Relaxed point defects in Ge7Hf6Pt7Sc (R3)

Each is one defect in a periodic cell, named by the atoms that it adds and removes. Nearby atoms may have rearranged, and its site needn't be the most stable one. Unless it was free, the lattice is the bulk crystal's, which may come from another functional.

One Hf vacancy (Ge21Hf17Pt21Sc3), relaxed in r2SCAN:
62
Lattice="11.6097 0 0 -17.4145 -10.0543 0 -17.4145 -10.0543 -10.5657" pbc="T T T"
Hf -30.743 -18.685 -10.517
Hf -26.507 -17.3 -10.517
Hf -18.217 -14.321 -10.514
Ge -19.938 -16.24 -8.832
Ge -15.691 -14.836 -8.835
Ge -19.091 -12.049 -8.753
Ge -14.877 -10.509 -8.751
Ge -10.8 -9.174 -8.841
Ge -24.099 -17.681 -8.748
Pt -17.423 -10.064 -8.047
Pt -26.625 -17.196 -7.854
Pt -22.418 -15.783 -7.927
Pt -14.064 -12.896 -7.928
Pt -9.932 -11.529 -7.861
Pt -13.188 -8.559 -7.853
Pt -18.221 -14.489 -7.847
Ge -29.014 -16.779 -7.088
Hf -16.547 -12.544 -7.14
Hf -8.391 -9.575 -7.141
Hf -4.097 -8.066 -7.14
Hf -24.899 -15.294 -7.02
Hf -20.711 -13.938 -6.993
Hf -12.418 -10.988 -6.999
Sc -17.418 -10.065 -5.389
Ge -14.139 -12.918 -5.277
Ge -4.969 -5.793 -5.275
Ge -18.265 -14.339 -5.207
Ge -9.927 -11.482 -5.247
Ge -13.287 -8.66 -5.211
Ge -9.077 -7.18 -5.215
Pt -11.608 -6.713 -4.473
Pt -16.62 -12.418 -4.443
Pt -8.243 -9.573 -4.439
Pt -4.166 -8.196 -4.443
Pt -20.84 -13.851 -4.332
Pt -12.427 -11.139 -4.338
Pt -7.363 -5.193 -4.341
Ge -23.214 -13.408 -3.716
Hf -10.797 -9.169 -3.581
Hf -2.533 -6.189 -3.583
Hf 1.723 -4.779 -3.586
Hf -19.108 -11.97 -3.461
Hf -14.917 -10.573 -3.472
Hf -6.615 -7.64 -3.475
Ge -4.108 -8.089 -1.759
Sc -11.61 -6.711 -1.803
Ge 0.867 -2.47 -1.76
Ge -12.456 -10.996 -1.671
Ge -8.368 -9.584 -1.747
Ge -7.486 -5.322 -1.682
Ge -3.283 -3.816 -1.666
Pt -5.833 -3.391 -1.174
Pt -10.836 -9.059 -0.904
Pt -2.452 -6.206 -0.895
Pt 1.667 -4.841 -0.894
Pt -15.034 -10.522 -0.821
Pt -6.597 -7.752 -0.821
Pt -1.555 -1.843 -0.821
Ge -5.808 -10.05 -0.129
Hf 3.37 -2.839 -0.05
Hf -5.022 -5.719 -0.049
Sc 7.462 -1.512 -0.033
